Relaxed structures from a DFT study of these cases:
- Sr4Hf3O10 (P21/c)
- Ruddlesden-Popper Sr4Hf3O10; stress-free
- perovskite SrHfO3; stress-free
- rock-salt SrO; stress-free

They can include metastable forms, forms that only their symmetry keeps from distorting, and reference structures, such as a clean host or a free molecule. Many lattices were held, and may come from another functional. Learned potentials proposed many of the starting structures, and made any amorphous part.

A crystal, started in the Ruddlesden–Popper n = 3 structure (Sr4Hf3O10), loosely relaxed in PBEsol with the lattice free:
{"group": "Pc", "cell": {"a": 14.718, "b": 5.776, "c": 5.765, "beta": 101.15}, "sites": [["Hf", "2a", 0.2827, 0.2506, 0.6497], ["Hf", "2a", 0.7161, 0.2488, 0.3598], ["Hf", "2a", 0.9992, 0.2491, 0.4954], ["O", "2a", 0.0186, 0.0355, 0.7932], ["O", "2a", 0.1402, 0.316, 0.5671], ["O", "2a", 0.2633, 0.0309, 0.3547], ["O", "2a", 0.2988, 0.4662, 0.9378], ["O", "2a", 0.4235, 0.1894, 0.6942], ["O", "2a", 0.5753, 0.3117, 0.2709], ["O", "2a", 0.6991, 0.0349, 0.6358], ["O", "2a", 0.7369, 0.4665, 0.0854], ["O", "2a", 0.8584, 0.181, 0.4461], ["O", "2a", 0.9798, 0.4637, 0.2017], ["Sr", "2a", 0.1393, 0.2503, 0.0761], ["Sr", "2a", 0.4109, 0.239, 0.2359], ["Sr", "2a", 0.5876, 0.261, 0.8222], ["Sr", "2a", 0.8593, 0.2537, 0.9009]]}

A crystal, started in the Ruddlesden–Popper n = 3 structure (Sr4Hf3O10), relaxed in PBEsol with the lattice free:
{"group": "P2_1/c", "cell": {"a": 14.717, "b": 5.765, "c": 5.772, "beta": 100.89}, "sites": [["Hf", "2c", 0, 0, 0.5], ["Hf", "4e", 0.2829, 0.0014, 0.6369], ["O", "4e", 0.0207, 0.7141, 0.724], ["O", "4e", 0.1407, 0.07, 0.5845], ["O", "4e", 0.2623, 0.7163, 0.8423], ["O", "4e", 0.3001, 0.216, 0.9286], ["O", "4e", 0.4236, 0.5617, 0.1879], ["Sr", "4e", 0.14, 0.5043, 0.5391], ["Sr", "4e", 0.4113, 0.511, 0.7234]]}

A crystal, started in the Ruddlesden–Popper n = 3 structure (Sr4Hf3O10), relaxed in r2SCAN+rVV10 with the lattice free:
{"group": "P2_1/c", "cell": {"a": 14.762, "b": 5.774, "c": 5.764, "beta": 100.94}, "sites": [["Hf", "2b", 0.5, 0, 0], ["Hf", "4e", 0.2174, 0.0014, 0.863], ["O", "4e", 0.0765, 0.5568, 0.306], ["O", "4e", 0.2018, 0.2184, 0.5738], ["O", "4e", 0.2367, 0.7185, 0.6543], ["O", "4e", 0.3595, 0.0657, 0.9178], ["O", "4e", 0.4807, 0.7145, 0.7763], ["Sr", "4e", 0.0889, 0.5103, 0.7811], ["Sr", "4e", 0.3601, 0.5031, 0.9568]]}

A crystal, started in the Ruddlesden–Popper n = 3 structure (Sr4Hf3O10), relaxed in LDA with the lattice free:
{"group": "P2_1/c", "cell": {"a": 14.584, "b": 5.715, "c": 5.723, "beta": 100.85}, "sites": [["Hf", "2c", 0, 0, 0.5], ["Hf", "4e", 0.2829, 0.0015, 0.6361], ["O", "4e", 0.0216, 0.7129, 0.7231], ["O", "4e", 0.1407, 0.0728, 0.5854], ["O", "4e", 0.2615, 0.7149, 0.84], ["O", "4e", 0.3007, 0.2145, 0.9296], ["O", "4e", 0.4239, 0.5633, 0.1861], ["Sr", "4e", 0.1401, 0.5049, 0.5366], ["Sr", "4e", 0.4115, 0.5105, 0.7242]]}
